Relaxed structures: Fm-3m Ag(110) on P42/mnm GeO2(110)

3 cells of Ag(110) on 2 of GeO2(110), with [1-10] along [001]; the film is strained by +1.6% and −0.4% in the plane and −0.5% along its normal. The learned potential PET-MAD placed the film on the substrate, for up to three pairs of terminations. DFT then relaxed up to 6 Å on each side of the interface, with the rest of the substrate held and the rest of the film rigid, and the same atoms of each slab alone.

The interface (Ag24Ge24O48), relaxed in r2SCAN+rVV10:
96
Lattice="2.8753 0 0 0 12.4438 0 0 0 43.2" pbc="T T F"
O 2.872 0.003 6.624
O 2.872 6.225 6.624
O 1.437 1.957 7.723
O 1.436 4.259 7.713
Ge 1.435 6.22 7.699
O 1.437 8.179 7.723
O 1.436 10.481 7.713
Ge 1.435 12.442 7.699
Ge 2.874 3.109 8.009
Ge 2.874 9.331 8.009
O 0 6.217 9.065
O 0 12.438 9.065
O 2.875 3.111 9.806
O 2.875 9.333 9.806
Ge 2.875 -0.001 10.937
Ge 2.875 6.221 10.937
O 1.437 1.223 10.99
Ge 1.437 3.11 11.045
O 1.438 4.997 10.995
O 1.437 7.445 10.99
Ge 1.437 9.332 11.045
O 1.438 11.219 10.995
O 0 3.111 12.202
O 0 9.333 12.202
O 0 0 12.893
O 0 6.222 12.893
Ge 1.438 0 14.103
O 1.438 1.901 14.103
Ge 0 3.111 14.103
O 1.438 4.321 14.103
Ge 1.438 6.222 14.103
O 1.438 8.123 14.103
Ge 0 9.333 14.103
O 1.438 10.543 14.103
O 0 0 15.313
O 0 6.222 15.313
O 0 3.111 16.004
O 0 9.333 16.004
Ge 0 0 17.214
O 1.438 1.21 17.214
Ge 1.438 3.111 17.214
O 1.438 5.012 17.214
Ge 0 6.222 17.214
O 1.438 7.432 17.214
Ge 1.438 9.333 17.214
O 1.438 11.234 17.214
O 0 3.111 18.424
O 0 9.333 18.424
O 0 0 19.115
O 0 6.222 19.115
Ge 1.438 0 20.279
O 1.438 1.881 20.309
Ge 0.001 3.109 20.348
O 1.438 4.317 20.335
Ge 1.438 6.223 20.321
O 1.438 8.128 20.335
Ge 0 9.336 20.348
O 1.438 10.564 20.311
O 0 -0.001 21.522
O 0 6.222 21.537
O 2.875 3.061 22.222
O 2.873 9.386 22.222
Ge 0 0 23.327
Ge 2.874 6.221 23.424
Ge 1.437 3.131 23.511
O 1.437 5.019 23.472
O 1.437 7.423 23.471
Ge 1.436 9.312 23.512
O 1.438 1.167 23.584
O 1.438 11.276 23.583
O 2.875 3.128 24.645
O 2.873 9.316 24.645
Ag 2.874 6.223 26.322
Ag 2.874 2.035 26.593
Ag 2.874 10.412 26.592
Ag 1.436 4.195 27.831
Ag 1.436 8.252 27.831
Ag 1.436 0.002 27.872
Ag 2.872 2.091 29.322
Ag 2.873 6.224 29.26
Ag 2.872 10.355 29.321
Ag 1.434 0.001 30.739
Ag 1.434 4.166 30.725
Ag 1.434 8.281 30.725
Ag 2.871 2.075 32.154
Ag 2.871 6.223 32.154
Ag 2.871 10.371 32.154
Ag 1.438 0.002 33.563
Ag 1.438 4.15 33.563
Ag 1.438 8.297 33.563
Ag 2.873 2.076 35.063
Ag 2.873 6.224 35.063
Ag 2.873 10.371 35.063
Ag 1.433 0.002 36.362
Ag 1.433 4.149 36.362
Ag 1.433 8.297 36.362

The strained slab of Fm-3m Ag(110) alone (Ag24), relaxed in r2SCAN+rVV10:
24
Lattice="2.8753 0 0 0 12.4438 0 0 0 23.04" pbc="T T F"
Ag 0.005 2.074 6.59
Ag 0.004 6.224 6.598
Ag 2.874 10.371 6.594
Ag 1.44 0.003 7.895
Ag 1.447 4.147 7.892
Ag 1.437 8.3 7.895
Ag 2.871 2.075 9.395
Ag 2.874 6.225 9.399
Ag 2.874 10.373 9.399
Ag 1.432 0.001 10.799
Ag 1.432 4.147 10.797
Ag 1.432 8.298 10.8
Ag 2.865 2.075 12.242
Ag 2.865 6.223 12.242
Ag 2.865 10.371 12.242
Ag 1.432 0.001 13.651
Ag 1.432 4.149 13.651
Ag 1.432 8.297 13.651
Ag 2.868 2.075 15.151
Ag 2.868 6.223 15.151
Ag 2.868 10.371 15.151
Ag 1.427 0.001 16.45
Ag 1.427 4.149 16.45
Ag 1.427 8.297 16.45
